Relaxed structures from a DFT study of interstitial F at the 30° Shockley partial in Si (Fd-3m)

They can include metastable forms and reference structures, such as a clean host or a free molecule. Learned potentials proposed many of the starting structures, and made any amorphous part.

The defect in the dipole's cell (FSi576, charge +1), relaxed in r2SCAN:
577
Lattice="20.5541 -18.8822 0.9265 19.5229 18.8822 -0.7957 0 0 15.3992" pbc="T T T"
Si 11.99 9.03 -0.321
Si 27.569 9.821 -0.26
Si 16.499 5.889 -0.152
Si 25.386 6.666 -0.169
Si 25.364 9.016 -0.182
Si 14.229 9.812 -0.206
Si 14.253 12.181 -0.188
Si 16.55 3.532 -0.084
Si 23.231 3.526 -0.065
Si 23.175 5.88 -0.122
Si 18.725 6.666 -0.124
Si 18.705 9.024 -0.142
Si 20.929 9.805 -0.136
Si 20.938 12.163 -0.111
Si 23.158 12.948 -0.135
Si 16.496 12.952 -0.124
Si 16.558 15.313 -0.05
Si 23.194 15.305 -0.071
Si 21.021 2.739 -0.043
Si 18.8 16.104 -0.028
Si 12.378 -0.411 0.14
Si 18.916 -0.398 0.084
Si 14.551 0.389 0.069
Si 21.123 0.385 0.066
Si 12.422 -2.779 0.266
Si 25.764 -2.748 0.254
Si 28.079 -6.671 0.401
Si 10.289 -6.037 0.436
Si 10.283 -3.728 0.435
Si 30.316 -3.467 0.441
Si 30.309 -5.849 0.502
Si 8.048 -6.729 0.556
Si 5.877 -2.773 0.667
Si 32.58 -2.735 0.812
Si 5.953 -0.392 0.842
Si 3.788 0.411 0.933
Si 32.514 -0.372 0.999
Si 39.563 -0.412 1.061
Si 37.374 0.397 1.117
Si 4.065 2.765 1.158
Si 6.333 3.531 1.239
Si 6.377 5.895 1.317
Si 33.119 3.599 1.444
Si 33.137 5.939 1.489
Si 8.627 6.648 1.517
Si 28.706 6.709 1.618
Si 28.69 9.049 1.636
Si 10.874 9.841 1.577
Si 9.185 -0.625 1.714
Si 10.949 2.694 1.679
Si 30.914 2.844 1.695
Si 13.135 5.88 1.678
Si 26.509 5.89 1.745
Si 15.354 9.032 1.732
Si 13.173 3.517 1.761
Si 26.556 3.536 1.8
Si 19.843 5.88 1.811
Si 15.366 6.669 1.757
Si 22.061 6.662 1.802
Si 22.038 9.016 1.786
Si 17.587 9.809 1.779
Si 24.254 9.797 1.75
Si 24.254 12.147 1.772
Si 17.604 12.17 1.804
Si 19.834 12.952 1.822
Si 24.486 0.386 1.947
Si 17.68 2.744 1.864
Si 24.355 2.741 1.86
Si 19.899 3.525 1.87
Si 19.886 15.31 1.894
Si 22.112 16.105 1.876
Si 15.597 -0.4 2.042
Si 22.278 -0.401 1.982
Si 28.832 -0.377 1.977
Si 11.245 0.368 2.037
Si 17.803 0.391 2.005
Si 17.968 -16.116 2.095
Si 20.191 -15.317 2.072
Si 20.18 -3.535 2.114
Si 15.726 -2.754 2.129
Si 22.399 -2.754 2.119
Si 20.244 -12.96 2.151
Si 15.823 -12.158 2.206
Si 22.472 -12.177 2.165
Si 15.824 -9.808 2.232
Si 22.488 -9.817 2.197
Si 18.04 -9.026 2.193
Si 24.72 -9.04 2.243
Si 18.017 -6.672 2.18
Si 24.708 -6.679 2.223
Si 13.571 -5.907 2.243
Si 20.234 -5.89 2.17
Si 13.527 -3.553 2.192
Si 26.903 -3.53 2.221
Si 26.939 -5.893 2.301
Si 9.17 -2.884 2.326
Si 29.125 -2.706 2.301
Si 29.199 -9.852 2.401
Si 11.389 -9.069 2.352
Si 11.376 -6.73 2.372
Si 31.443 -6.659 2.459
Si 6.942 -5.957 2.498
Si 6.961 -3.619 2.542
Si 30.86 0.621 2.463
Si 33.689 -5.893 2.648
Si 33.739 -3.522 2.729
Si 7.255 0.367 2.692
Si 36.004 -2.768 2.8
Si 2.722 -0.408 2.851
Si 0.532 0.4 2.903
Si 36.22 -0.41 2.989
Si 34.032 0.405 3.044
Si 7.478 2.706 3.147
Si 34.199 2.752 3.332
Si 32.03 6.715 3.431
Si 9.748 3.433 3.535
Si 9.752 5.825 3.475
Si 11.99 9.03 3.529
Si 29.798 3.714 3.574
Si 29.791 6.023 3.559
Si 11.988 6.649 3.576
Si 14.227 9.818 3.643
Si 27.583 9.808 3.587
Si 14.317 2.736 3.728
Si 27.657 2.763 3.731
Si 16.494 5.885 3.698
Si 23.184 5.88 3.725
Si 18.721 6.665 3.726
Si 25.396 6.671 3.676
Si 18.705 9.023 3.706
Si 25.369 9.022 3.665
Si 20.93 9.806 3.712
Si 14.244 12.191 3.662
Si 20.944 12.165 3.736
Si 23.167 12.95 3.712
Si 16.488 12.958 3.727
Si 21.029 2.741 3.804
Si 16.544 3.526 3.767
Si 23.238 3.525 3.781
Si 16.545 15.32 3.805
Si 23.216 15.308 3.774
Si 18.783 16.108 3.828
Si 18.957 -0.396 3.921
Si 25.52 -0.404 3.926
Si 14.439 0.386 3.949
Si 21.162 0.387 3.902
Si 27.693 0.395 3.869
Si 21.277 -16.115 3.992
Si 16.879 -15.312 4.037
Si 23.518 -15.32 4.015
Si 19.058 -2.75 4.028
Si 12.226 -0.429 4.046
Si 16.92 -12.957 4.114
Si 23.578 -12.96 4.094
Si 19.139 -12.169 4.083
Si 19.148 -9.813 4.115
Si 21.371 -9.032 4.118
Si 21.351 -6.675 4.104
Si 16.904 -5.892 4.106
Si 23.576 -5.899 4.132
Si 16.849 -3.539 4.053
Si 23.524 -3.542 4.068
Si 12.415 -2.775 4.123
Si 25.745 -2.75 4.109
Si 25.82 -12.186 4.159
Si 12.51 -9.835 4.249
Si 25.844 -9.819 4.182
Si 14.714 -9.029 4.166
Si 14.693 -6.68 4.157
Si 28.084 -9.04 4.298
Si 28.091 -6.66 4.251
Si 10.245 -5.917 4.293
Si 30.328 -5.839 4.348
Si 10.225 -3.556 4.298
Si 30.339 -3.45 4.286
Si 8.046 -6.727 4.406
Si 5.919 -2.793 4.508
Si 32.621 -2.723 4.649
Si 6.135 -0.431 4.63
Si 3.927 0.393 4.737
Si 39.468 -0.405 4.926
Si 30.92 0.624 4.856
Si 32.994 -0.394 5
Si 37.258 0.403 4.989
Si 4.084 2.756 4.997
Si 6.347 3.521 5.072
Si 6.386 5.889 5.158
Si 33.134 3.622 5.265
Si 33.142 5.955 5.337
Si 30.93 2.888 5.425
Si 8.632 6.647 5.362
Si 10.874 9.843 5.427
Si 10.922 2.68 5.543
Si 13.126 5.87 5.532
Si 28.697 6.724 5.518
Si 28.687 9.06 5.51
Si 13.159 3.501 5.615
Si 26.5 5.898 5.602
Si 15.36 6.662 5.606
Si 22.063 6.662 5.648
Si 15.353 9.027 5.578
Si 22.037 9.015 5.634
Si 17.587 9.806 5.626
Si 24.254 9.795 5.6
Si 24.25 12.144 5.626
Si 17.607 12.167 5.648
Si 28.958 -0.366 5.739
Si 17.685 2.746 5.709
Si 24.346 2.743 5.718
Si 19.902 3.526 5.717
Si 26.543 3.546 5.651
Si 19.845 5.881 5.657
Si 19.837 12.952 5.666
Si 19.895 15.312 5.734
Si 22.122 16.107 5.715
Si 15.632 -0.4 5.847
Si 17.828 0.392 5.826
Si 24.44 0.389 5.845
Si 20.177 -15.319 5.926
Si 22.244 -0.403 5.861
Si 17.948 -16.118 5.955
Si 20.236 -12.96 6.003
Si 22.466 -12.173 6.018
Si 22.487 -9.814 6.047
Si 18.041 -9.023 6.045
Si 18.015 -6.671 6.035
Si 20.232 -5.89 6.023
Si 13.534 -3.556 6.041
Si 20.175 -3.536 5.967
Si 15.731 -2.754 5.97
Si 22.392 -2.755 5.974
Si 11.091 0.349 5.986
Si 15.829 -12.152 6.052
Si 15.826 -9.804 6.083
Si 24.721 -9.035 6.095
Si 24.714 -6.672 6.072
Si 13.576 -5.909 6.086
Si 26.948 -5.883 6.148
Si 26.915 -3.516 6.068
Si 29.151 -2.699 6.142
Si 29.201 -9.853 6.249
Si 11.389 -9.069 6.178
Si 11.379 -6.732 6.174
Si 31.442 -6.656 6.314
Si 9.144 -2.875 6.304
Si 6.937 -5.961 6.353
Si 6.944 -3.623 6.421
Si 33.687 -5.895 6.51
Si 33.725 -3.526 6.593
Si 2.769 -0.405 6.638
Si 7.094 0.395 6.643
Si 35.989 -2.766 6.664
Si 0.57 0.402 6.7
Si 36.159 -0.404 6.918
Si 9.143 -0.622 6.957
Si 33.957 0.419 7.024
Si 7.449 2.725 7.016
Si 34.162 2.779 7.174
Si 9.746 5.83 7.329
Si 32.03 6.72 7.282
Si 9.733 3.443 7.391
Si 29.844 3.566 7.413
Si 29.826 5.92 7.405
Si 11.984 6.65 7.427
Si 11.991 9.03 7.378
Si 27.568 9.824 7.44
Si 16.499 5.89 7.546
Si 25.384 6.67 7.531
Si 25.362 9.019 7.517
Si 14.231 9.81 7.491
Si 14.256 12.178 7.509
Si 14.331 2.737 7.574
Si 27.659 2.766 7.572
Si 16.551 3.532 7.615
Si 23.228 3.529 7.635
Si 23.173 5.882 7.578
Si 18.726 6.667 7.575
Si 18.706 9.025 7.556
Si 20.93 9.805 7.562
Si 20.938 12.163 7.587
Si 23.158 12.948 7.563
Si 16.498 12.951 7.574
Si 16.559 15.311 7.646
Si 23.194 15.305 7.627
Si 25.625 -0.398 7.746
Si 27.832 0.418 7.664
Si 21.019 2.74 7.657
Si 18.801 16.105 7.671
Si 21.287 -16.116 7.835
Si 12.379 -0.411 7.841
Si 18.913 -0.397 7.784
Si 14.552 0.389 7.769
Si 21.117 0.386 7.766
Si 16.86 -15.315 7.897
Si 23.527 -15.323 7.853
Si 23.582 -12.963 7.937
Si 19.133 -12.173 7.936
Si 16.84 -3.536 7.905
Si 23.532 -3.537 7.916
Si 19.049 -2.751 7.88
Si 16.911 -12.957 7.966
Si 25.825 -12.193 8.002
Si 19.148 -9.815 7.965
Si 25.846 -9.824 8.029
Si 14.709 -9.032 8.017
Si 21.371 -9.032 7.969
Si 14.683 -6.682 8.01
Si 21.355 -6.674 7.953
Si 16.894 -5.89 7.958
Si 23.582 -5.894 7.981
Si 12.423 -2.779 7.965
Si 25.758 -2.748 7.957
Si 12.495 -9.817 8.101
Si 28.084 -9.042 8.147
Si 28.087 -6.661 8.102
Si 10.289 -6.037 8.137
Si 10.284 -3.728 8.135
Si 30.326 -3.448 8.147
Si 30.322 -5.838 8.202
Si 8.048 -6.727 8.256
Si 5.878 -2.774 8.365
Si 32.597 -2.716 8.52
Si 5.95 -0.393 8.534
Si 3.784 0.412 8.625
Si 39.56 -0.411 8.752
Si 37.373 0.398 8.803
Si 4.063 2.764 8.856
Si 6.332 3.531 8.936
Si 32.817 -0.375 8.956
Si 6.377 5.895 9.015
Si 33.116 3.607 9.138
Si 33.136 5.945 9.187
Si 8.627 6.648 9.216
Si 28.699 6.723 9.326
Si 28.688 9.059 9.34
Si 10.875 9.839 9.276
Si 9.183 -0.625 9.412
Si 10.949 2.694 9.378
Si 30.908 2.876 9.369
Si 13.135 5.88 9.378
Si 26.505 5.896 9.446
Si 15.355 9.03 9.43
Si 13.173 3.516 9.461
Si 26.549 3.544 9.501
Si 19.843 5.881 9.511
Si 15.367 6.667 9.455
Si 22.061 6.663 9.503
Si 22.037 9.017 9.485
Si 17.588 9.807 9.477
Si 24.254 9.798 9.451
Si 24.253 12.148 9.472
Si 17.606 12.168 9.503
Si 19.836 12.951 9.52
Si 17.68 2.745 9.564
Si 24.351 2.743 9.561
Si 19.899 3.526 9.571
Si 19.888 15.309 9.592
Si 22.114 16.105 9.575
Si 15.597 -0.399 9.743
Si 22.269 -0.401 9.683
Si 28.832 -0.377 9.656
Si 11.244 0.368 9.736
Si 17.802 0.392 9.707
Si 24.472 0.389 9.652
Si 17.968 -16.117 9.794
Si 20.19 -15.317 9.772
Si 20.178 -3.535 9.814
Si 15.726 -2.753 9.829
Si 22.396 -2.754 9.82
Si 20.243 -12.96 9.85
Si 15.823 -12.157 9.906
Si 22.472 -12.177 9.865
Si 15.824 -9.808 9.932
Si 22.488 -9.817 9.896
Si 18.039 -9.026 9.893
Si 24.721 -9.04 9.943
Si 18.016 -6.672 9.88
Si 24.709 -6.678 9.922
Si 13.571 -5.906 9.944
Si 20.233 -5.89 9.87
Si 13.527 -3.552 9.893
Si 26.903 -3.527 9.921
Si 26.941 -5.891 10.001
Si 9.17 -2.884 10.026
Si 29.127 -2.704 10.004
Si 30.897 0.614 9.964
Si 29.2 -9.852 10.1
Si 11.389 -9.066 10.055
Si 11.376 -6.728 10.074
Si 31.449 -6.66 10.16
Si 6.942 -5.958 10.2
Si 6.961 -3.618 10.243
Si 33.698 -5.906 10.351
Si 33.746 -3.541 10.429
Si 7.251 0.366 10.389
Si 36.014 -2.777 10.502
Si 2.727 -0.408 10.545
Si 0.541 0.401 10.594
Si 36.298 -0.423 10.714
Si 34.136 0.38 10.799
Si 7.476 2.706 10.846
Si 34.205 2.757 11.011
Si 32.031 6.709 11.134
Si 9.747 3.433 11.233
Si 9.752 5.824 11.175
Si 11.991 9.029 11.229
Si 29.799 3.709 11.265
Si 29.791 6.018 11.258
Si 11.987 6.648 11.276
Si 14.229 9.812 11.343
Si 27.583 9.809 11.293
Si 14.317 2.737 11.428
Si 27.657 2.764 11.425
Si 16.493 5.885 11.398
Si 23.183 5.881 11.427
Si 18.721 6.664 11.427
Si 25.395 6.672 11.379
Si 18.705 9.023 11.407
Si 25.368 9.023 11.367
Si 20.93 9.806 11.413
Si 14.25 12.181 11.364
Si 20.944 12.164 11.437
Si 23.167 12.949 11.412
Si 16.493 12.95 11.429
Si 21.029 2.741 11.505
Si 16.543 3.526 11.468
Si 23.238 3.526 11.484
Si 16.55 15.31 11.506
Si 23.216 15.308 11.474
Si 18.789 16.104 11.528
Si 18.957 -0.395 11.623
Si 25.526 -0.402 11.619
Si 14.438 0.386 11.649
Si 21.162 0.388 11.607
Si 27.699 0.397 11.553
Si 21.279 -16.115 11.691
Si 16.884 -15.316 11.74
Si 23.519 -15.319 11.715
Si 19.058 -2.75 11.729
Si 12.225 -0.428 11.746
Si 16.921 -12.958 11.813
Si 23.579 -12.96 11.793
Si 19.139 -12.171 11.784
Si 19.147 -9.814 11.814
Si 21.371 -9.033 11.817
Si 21.351 -6.676 11.803
Si 16.904 -5.893 11.806
Si 23.576 -5.899 11.831
Si 16.849 -3.539 11.753
Si 23.525 -3.542 11.767
Si 12.415 -2.775 11.823
Si 25.745 -2.749 11.809
Si 25.821 -12.186 11.858
Si 25.845 -9.819 11.881
Si 14.715 -9.031 11.867
Si 14.694 -6.68 11.857
Si 12.511 -9.839 11.951
Si 28.085 -9.039 11.997
Si 28.093 -6.66 11.951
Si 10.245 -5.915 11.994
Si 30.332 -5.839 12.047
Si 10.224 -3.554 11.999
Si 30.347 -3.45 11.987
Si 8.045 -6.726 12.109
Si 5.919 -2.792 12.209
Si 32.634 -2.726 12.345
Si 6.134 -0.43 12.33
Si 3.927 0.392 12.436
Si 30.955 0.591 12.412
Si 39.511 -0.41 12.633
Si 33.026 -0.4 12.706
Si 37.325 0.398 12.691
Si 4.085 2.756 12.697
Si 6.347 3.521 12.771
Si 6.386 5.888 12.857
Si 33.136 3.594 12.961
Si 33.145 5.935 13.035
Si 30.938 2.838 13.091
Si 8.632 6.646 13.061
Si 10.873 9.841 13.126
Si 10.921 2.68 13.243
Si 13.125 5.87 13.232
Si 28.704 6.711 13.223
Si 28.691 9.05 13.213
Si 13.158 3.501 13.315
Si 26.504 5.894 13.302
Si 15.36 6.661 13.307
Si 22.063 6.662 13.349
Si 15.353 9.026 13.28
Si 22.037 9.015 13.335
Si 17.587 9.804 13.328
Si 24.253 9.795 13.301
Si 24.249 12.144 13.327
Si 28.999 -0.362 13.393
Si 17.684 2.746 13.41
Si 24.351 2.742 13.418
Si 19.902 3.526 13.418
Si 26.55 3.542 13.351
Si 19.845 5.881 13.358
Si 17.608 12.165 13.351
Si 19.838 12.95 13.368
Si 19.896 15.308 13.435
Si 22.123 16.107 13.416
Si 15.631 -0.4 13.547
Si 17.828 0.392 13.527
Si 24.455 0.388 13.545
Si 20.185 -15.316 13.628
Si 22.254 -0.402 13.562
Si 17.96 -16.116 13.653
Si 20.24 -12.958 13.702
Si 22.469 -12.172 13.717
Si 22.489 -9.813 13.746
Si 18.04 -9.026 13.744
Si 18.015 -6.672 13.734
Si 20.232 -5.891 13.723
Si 13.533 -3.556 13.741
Si 20.177 -3.536 13.666
Si 15.731 -2.755 13.67
Si 22.394 -2.756 13.674
Si 11.089 0.349 13.686
Si 15.828 -12.159 13.752
Si 15.825 -9.808 13.783
Si 24.722 -9.034 13.794
Si 24.715 -6.671 13.77
Si 13.576 -5.91 13.786
Si 26.948 -5.882 13.846
Si 26.92 -3.515 13.763
Si 29.154 -2.694 13.835
Si 29.201 -9.854 13.948
Si 11.389 -9.072 13.878
Si 11.379 -6.734 13.874
Si 31.442 -6.658 14.014
Si 9.144 -2.874 14.004
Si 6.936 -5.959 14.055
Si 6.943 -3.622 14.122
Si 33.689 -5.901 14.207
Si 33.725 -3.533 14.294
Si 2.78 -0.406 14.347
Si 7.092 0.395 14.345
Si 35.994 -2.772 14.361
Si 0.586 0.399 14.411
Si 36.215 -0.412 14.607
Si 9.142 -0.621 14.658
Si 34.037 0.405 14.722
Si 7.448 2.725 14.717
Si 34.173 2.77 14.879
Si 9.745 5.83 15.029
Si 32.033 6.707 14.978
Si 9.732 3.442 15.09
Si 29.867 3.515 15.106
Si 29.839 5.883 15.102
Si 11.983 6.65 15.127
F 31.264 -0.126 15.258
Si 27.877 0.413 15.347
Si 14.33 2.737 15.274
Si 27.668 2.755 15.27
Si 25.656 -0.396 15.444
Si 21.291 -16.116 15.534
Si 16.863 -15.315 15.594
Si 23.53 -15.323 15.555
Si 23.582 -12.964 15.637
Si 19.136 -12.171 15.635
Si 16.841 -3.537 15.605
Si 23.536 -3.534 15.614
Si 19.05 -2.752 15.58
Si 16.916 -12.957 15.667
Si 25.824 -12.195 15.702
Si 19.149 -9.813 15.665
Si 25.843 -9.827 15.728
Si 14.708 -9.036 15.717
Si 21.373 -9.031 15.668
Si 14.683 -6.684 15.709
Si 21.357 -6.672 15.653
Si 16.894 -5.892 15.657
Si 23.584 -5.893 15.68
Si 12.496 -9.826 15.799
Si 28.08 -9.048 15.846
